Relaxed structures from a DFT study of NH3 adsorbed on α-cristobalite SiO2(101) with 4.9 single silanols per nm²

They can include metastable forms and reference structures, such as a clean host or a free molecule. Learned potentials proposed many of the starting structures, and made any amorphous part.

A slab (H19NO64Si32), relaxed in r2SCAN+rVV10 with the first 40 atoms held:
116
Lattice="12.8567 0 0 -2.0524 12.6918 0 0 0 25" pbc="T T F"
H 7.08 2.814 5
H 3.353 5.987 5
H -0.375 9.16 5
H 8.755 12.333 5
H 1.73 0.184 5.474
H 10.859 3.357 5.474
H 7.132 6.53 5.474
H 3.405 9.703 5.474
O 5.86 1.102 6.332
O 2.133 4.275 6.332
O 11.262 7.448 6.332
O 7.535 10.621 6.332
Si 6.589 2.542 6.355
Si 2.862 5.715 6.355
Si -0.866 8.888 6.355
Si 8.264 12.061 6.355
Si 2.254 0.294 6.843
O 9.267 0.518 6.773
Si 11.383 3.467 6.843
O 5.539 3.691 6.773
Si 7.656 6.64 6.843
O 1.812 6.864 6.773
Si 3.929 9.813 6.843
O 10.941 10.037 6.773
O 0 2.816 6.898
O 9.129 5.989 6.898
O 5.402 9.162 6.898
O 1.675 12.335 6.898
Si 5.232 0.017 7.345
O 2.383 1.84 7.29
Si 1.505 3.19 7.345
O 11.512 5.013 7.29
Si 10.634 6.363 7.345
O 7.785 8.186 7.29
Si 6.907 9.536 7.345
O 4.058 11.358 7.29
O 7.806 2.577 7.414
O 4.078 5.75 7.414
O 0.351 8.923 7.414
O 9.48 12.096 7.414
Si 1.645 8.065 7.848
Si 9.106 1.718 7.856
O 10.408 2.674 7.863
Si 5.377 4.894 7.857
O 6.681 5.846 7.864
O 2.954 9.014 7.866
Si 10.782 11.239 7.85
O -0.775 12.196 7.863
O 5.26 0.646 8.83
O 1.533 3.833 8.822
O 10.646 7.006 8.824
O 6.943 10.152 8.833
O 1.39 7.496 9.337
O 10.609 10.662 9.349
O 8.924 1.151 9.359
O 5.181 4.351 9.368
O 0.064 2.165 10.221
O 9.21 5.332 10.245
O 1.764 11.65 10.236
Si 4.598 0.379 10.272
Si 0.858 3.577 10.258
Si 9.989 6.752 10.27
O 5.465 8.519 10.278
Si 6.274 9.924 10.279
O 3.576 1.585 10.61
O -0.16 4.78 10.598
O 8.968 7.952 10.625
O 5.272 11.151 10.58
Si 9.388 1.356 10.899
Si 5.644 4.542 10.911
Si 1.914 7.665 10.856
Si 11.086 10.882 10.881
O 3.383 7.02 10.981
O 7.121 3.938 11.136
O -0.306 10.262 11.146
O 10.865 0.754 11.154
O -1.655 12.45 11.25
O 9.49 2.92 11.287
O 5.743 6.097 11.348
O 2.065 9.223 11.271
O 5.745 0.379 11.411
Si 12.416 1.131 11.368
O 2.015 3.576 11.388
Si 8.667 4.306 11.385
O 11.158 6.772 11.386
Si 4.887 7.465 11.373
O 7.434 9.929 11.41
Si 1.248 10.614 11.379
Si 3.338 2.716 11.746
Si -0.389 5.899 11.749
O 8.349 0.558 11.849
O 4.603 3.718 11.838
O 0.889 6.886 11.837
Si 8.777 9.091 11.763
O 10.017 10.125 11.825
Si 5.033 12.231 11.773
O -0.203 1.816 12.83
O 8.863 5.005 12.844
O 1.489 11.293 12.842
O 5.007 8.105 12.859
H 4.741 9.024 12.979
H 0.71 1.791 13.151
O 2.979 1.998 13.165
H 9.77 5.048 13.175
O -0.742 5.171 13.162
O 8.622 8.428 13.238
H 2.395 11.255 13.178
O 4.752 11.465 13.164
H 3.365 1.131 13.33
H -0.404 4.279 13.297
H 8.387 7.495 13.278
H 5.565 11.199 13.735
H 7.246 9.851 14.263
H 7.629 11.433 14.271
N 6.901 10.773 14.525
H 6.824 10.792 15.535

A slab (H19NO64Si32), relaxed in r2SCAN+rVV10 with the first 40 atoms held:
116
Lattice="12.8567 0 0 -2.0524 12.6918 0 0 0 25" pbc="T T F"
H 7.08 2.814 5
H 3.353 5.987 5
H -0.375 9.16 5
H 8.755 12.333 5
H 1.73 0.184 5.474
H 10.859 3.357 5.474
H 7.132 6.53 5.474
H 3.405 9.703 5.474
O 5.86 1.102 6.332
O 2.133 4.275 6.332
O 11.262 7.448 6.332
O 7.535 10.621 6.332
Si 6.589 2.542 6.355
Si 2.862 5.715 6.355
Si -0.866 8.888 6.355
Si 8.264 12.061 6.355
Si 2.254 0.294 6.843
O 9.267 0.518 6.773
Si 11.383 3.467 6.843
O 5.539 3.691 6.773
Si 7.656 6.64 6.843
O 1.812 6.864 6.773
Si 3.929 9.813 6.843
O 10.941 10.037 6.773
O 0 2.816 6.898
O 9.129 5.989 6.898
O 5.402 9.162 6.898
O 1.675 12.335 6.898
Si 5.232 0.017 7.345
O 2.383 1.84 7.29
Si 1.505 3.19 7.345
O 11.512 5.013 7.29
Si 10.634 6.363 7.345
O 7.785 8.186 7.29
Si 6.907 9.536 7.345
O 4.058 11.358 7.29
O 7.806 2.577 7.414
O 4.078 5.75 7.414
O 0.351 8.923 7.414
O 9.48 12.096 7.414
Si 9.109 1.722 7.844
O 10.408 2.679 7.863
Si 5.377 4.89 7.855
O 6.678 5.848 7.863
Si 1.649 8.066 7.855
O 2.955 9.016 7.864
Si 10.776 11.237 7.851
O -0.775 12.189 7.864
O 5.278 0.628 8.838
O 1.538 3.833 8.823
O 10.664 7.014 8.819
O 6.905 10.156 8.838
O 8.944 1.147 9.342
O 10.532 10.668 9.341
O 5.19 4.308 9.351
O 1.44 7.506 9.357
O 0.111 2.144 10.229
O 9.164 5.37 10.205
O 1.741 11.662 10.239
Si 4.598 0.371 10.276
Si 0.881 3.569 10.266
Si 9.979 6.768 10.251
O 5.465 8.534 10.325
Si 6.259 9.947 10.299
O 3.59 1.598 10.58
O -0.151 4.764 10.607
O 8.974 7.983 10.592
O 5.273 11.176 10.644
Si 9.433 1.4 10.863
Si 5.658 4.512 10.89
Si 1.907 7.702 10.896
Si 11.06 10.849 10.861
O -0.334 10.201 11.003
O 10.89 0.771 11.142
O 7.139 3.918 11.137
O 3.376 7.072 11.116
O 9.553 2.971 11.213
Si 8.682 4.323 11.35
O 5.757 6.08 11.262
O 2.027 9.253 11.321
O -1.656 12.41 11.257
O 5.735 0.384 11.433
Si 12.448 1.111 11.371
O 2.04 3.581 11.395
O 11.132 6.747 11.386
Si 4.914 7.45 11.402
O 7.438 9.969 11.411
Si 1.181 10.638 11.378
Si 3.357 2.7 11.742
Si -0.4 5.891 11.744
O 8.361 0.661 11.814
O 4.621 3.708 11.839
O 0.861 6.897 11.839
Si 8.752 9.09 11.753
O 10.026 10.08 11.845
Si 5.066 12.32 11.778
O -0.168 1.796 12.833
O 8.917 5.008 12.812
O 1.315 11.357 12.811
O 5.051 8.054 12.909
O 3.017 1.937 13.141
H 9.827 4.972 13.14
H 3.31 1.017 13.214
H 0.743 1.756 13.158
O -0.751 5.167 13.162
H 5.952 8.179 13.233
O 8.414 8.355 13.167
H -0.395 4.282 13.302
H 8.725 7.45 13.278
O 4.932 11.678 13.268
H 1.844 10.827 13.512
H 5.771 11.551 13.718
H 3.426 9.391 13.932
N 2.805 9.966 14.494
H 3.396 10.632 14.976
H 2.368 9.368 15.185

A slab (H19NO64Si32), relaxed in r2SCAN+rVV10 with the first 40 atoms held:
116
Lattice="12.8567 0 0 -2.0524 12.6918 0 0 0 25" pbc="T T F"
H 7.08 2.814 5
H 3.353 5.987 5
H -0.375 9.16 5
H 8.755 12.333 5
H 1.73 0.184 5.474
H 10.859 3.357 5.474
H 7.132 6.53 5.474
H 3.405 9.703 5.474
O 5.86 1.102 6.332
O 2.133 4.275 6.332
O 11.262 7.448 6.332
O 7.535 10.621 6.332
Si 6.589 2.542 6.355
Si 2.862 5.715 6.355
Si -0.866 8.888 6.355
Si 8.264 12.061 6.355
Si 2.254 0.294 6.843
O 9.267 0.518 6.773
Si 11.383 3.467 6.843
O 5.539 3.691 6.773
Si 7.656 6.64 6.843
O 1.812 6.864 6.773
Si 3.929 9.813 6.843
O 10.941 10.037 6.773
O 0 2.816 6.898
O 9.129 5.989 6.898
O 5.402 9.162 6.898
O 1.675 12.335 6.898
Si 5.232 0.017 7.345
O 2.383 1.84 7.29
Si 1.505 3.19 7.345
O 11.512 5.013 7.29
Si 10.634 6.363 7.345
O 7.785 8.186 7.29
Si 6.907 9.536 7.345
O 4.058 11.358 7.29
O 7.806 2.577 7.414
O 4.078 5.75 7.414
O 0.351 8.923 7.414
O 9.48 12.096 7.414
Si 1.646 8.065 7.848
Si 10.782 11.239 7.85
Si 9.106 1.719 7.855
O 10.408 2.675 7.863
Si 5.377 4.894 7.857
O 6.681 5.846 7.864
O 2.954 9.014 7.866
O -0.775 12.196 7.863
O 5.261 0.645 8.831
O 1.534 3.833 8.822
O 10.643 7.006 8.824
O 6.944 10.153 8.832
O 1.392 7.497 9.338
O 10.607 10.661 9.348
O 8.926 1.149 9.358
O 5.181 4.35 9.367
O 0.062 2.169 10.222
O 9.208 5.337 10.25
O 1.762 11.652 10.237
Si 4.599 0.379 10.274
Si 0.858 3.58 10.258
Si 9.989 6.756 10.273
O 5.466 8.521 10.278
Si 6.274 9.926 10.278
O 3.579 1.586 10.611
O -0.158 4.784 10.598
O 8.969 7.957 10.63
O 5.271 11.154 10.575
Si 9.39 1.357 10.896
Si 5.645 4.541 10.91
Si 1.916 7.666 10.858
Si 11.086 10.885 10.879
O 3.385 7.022 10.985
O 7.122 3.935 11.134
O -0.307 10.26 11.142
O 10.866 0.753 11.156
O -1.651 12.453 11.244
O 9.493 2.922 11.281
O 5.746 6.097 11.344
O 2.066 9.225 11.271
O 5.744 0.374 11.414
Si 12.417 1.132 11.367
O 2.016 3.577 11.388
Si 8.667 4.305 11.386
O 11.16 6.776 11.386
Si 4.891 7.465 11.373
O 7.433 9.932 11.409
Si 1.246 10.614 11.378
Si 3.339 2.718 11.746
Si -0.388 5.902 11.75
O 8.351 0.561 11.846
O 4.603 3.719 11.839
O 0.891 6.888 11.839
Si 8.778 9.098 11.765
O 10.017 10.133 11.827
Si 5.036 12.231 11.772
O -0.201 1.813 12.832
O 8.857 4.996 12.849
O 1.481 11.294 12.842
O 5.018 8.102 12.861
H 4.768 9.025 12.984
H 0.712 1.789 13.151
O 2.979 2 13.166
H 9.765 5.052 13.178
O -0.742 5.175 13.163
O 8.63 8.446 13.245
H 2.382 11.246 13.188
O 4.773 11.462 13.164
H 3.366 1.134 13.332
H -0.399 4.286 13.303
H 8.341 7.528 13.297
H 5.602 11.236 13.73
H 7.681 11.541 14.128
H 7.335 9.958 14.278
N 6.987 10.892 14.483
H 6.971 10.997 15.491

A slab (H19NO64Si32), relaxed in r2SCAN+rVV10 with the first 40 atoms held:
116
Lattice="12.8567 0 0 -2.0524 12.6918 0 0 0 25" pbc="T T F"
H 7.08 2.814 5
H 3.353 5.987 5
H -0.375 9.16 5
H 8.755 12.333 5
H 1.73 0.184 5.474
H 10.859 3.357 5.474
H 7.132 6.53 5.474
H 3.405 9.703 5.474
O 5.86 1.102 6.332
O 2.133 4.275 6.332
O 11.262 7.448 6.332
O 7.535 10.621 6.332
Si 6.589 2.542 6.355
Si 2.862 5.715 6.355
Si -0.866 8.888 6.355
Si 8.264 12.061 6.355
Si 2.254 0.294 6.843
O 9.267 0.518 6.773
Si 11.383 3.467 6.843
O 5.539 3.691 6.773
Si 7.656 6.64 6.843
O 1.812 6.864 6.773
Si 3.929 9.813 6.843
O 10.941 10.037 6.773
O 0 2.816 6.898
O 9.129 5.989 6.898
O 5.402 9.162 6.898
O 1.675 12.335 6.898
Si 5.232 0.017 7.345
O 2.383 1.84 7.29
Si 1.505 3.19 7.345
O 11.512 5.013 7.29
Si 10.634 6.363 7.345
O 7.785 8.186 7.29
Si 6.907 9.536 7.345
O 4.058 11.358 7.29
O 7.806 2.577 7.414
O 4.078 5.75 7.414
O 0.351 8.923 7.414
O 9.48 12.096 7.414
Si 9.107 1.72 7.85
O 10.408 2.677 7.863
Si 5.377 4.892 7.856
O 6.68 5.847 7.864
Si 1.65 8.068 7.858
O 2.956 9.017 7.863
Si 10.774 11.237 7.85
O -0.775 12.187 7.865
O 5.275 0.627 8.837
O 1.531 3.825 8.827
O 10.661 7.005 8.823
O 6.935 10.167 8.827
O 8.928 1.151 9.349
O 10.518 10.667 9.338
O 5.182 4.333 9.362
O 1.454 7.532 9.373
O 0.082 2.144 10.233
O 9.176 5.344 10.214
O 5.463 8.511 10.247
O 1.726 11.668 10.236
Si 4.596 0.372 10.277
Si 0.865 3.562 10.268
Si 9.975 6.753 10.254
Si 6.256 9.927 10.262
O 3.593 1.603 10.578
O -0.154 4.769 10.606
O 8.959 7.96 10.588
O 5.25 11.143 10.586
Si 9.392 1.375 10.884
Si 5.638 4.528 10.906
Si 1.896 7.733 10.92
Si 11.031 10.848 10.862
O -0.359 10.208 11.003
O 10.859 0.763 11.15
O 7.119 3.94 11.153
O 3.374 7.132 11.168
O 9.504 2.943 11.257
O 5.731 6.094 11.304
O -1.691 12.408 11.263
O 5.737 0.373 11.427
Si 12.414 1.11 11.376
O 2.022 3.567 11.399
Si 8.668 4.316 11.367
O 11.128 6.749 11.39
Si 4.925 7.487 11.389
O 1.994 9.281 11.371
O 7.407 9.937 11.4
Si 1.146 10.668 11.384
Si 3.345 2.696 11.746
Si -0.403 5.893 11.746
Si 8.728 9.07 11.746
O 8.324 0.608 11.818
O 4.597 3.72 11.846
O 0.855 6.904 11.845
O 9.998 10.065 11.837
Si 5.043 12.251 11.757
O -0.197 1.799 12.835
O 8.907 5.022 12.821
O 5.152 8.196 12.85
O 1.245 11.435 12.797
O 3.018 1.919 13.139
H 3.263 0.982 13.177
H 0.711 1.752 13.165
H 9.813 4.972 13.157
O -0.75 5.165 13.164
H 6.06 8.148 13.184
O 8.379 8.325 13.154
H 5.125 10.554 13.171
O 4.901 11.492 13.188
H -0.404 4.276 13.297
H 8.713 7.428 13.27
H 1.717 10.945 13.557
H 3.041 9.34 14.25
N 2.636 10.172 14.667
H 3.403 10.811 14.845
H 2.226 9.904 15.553
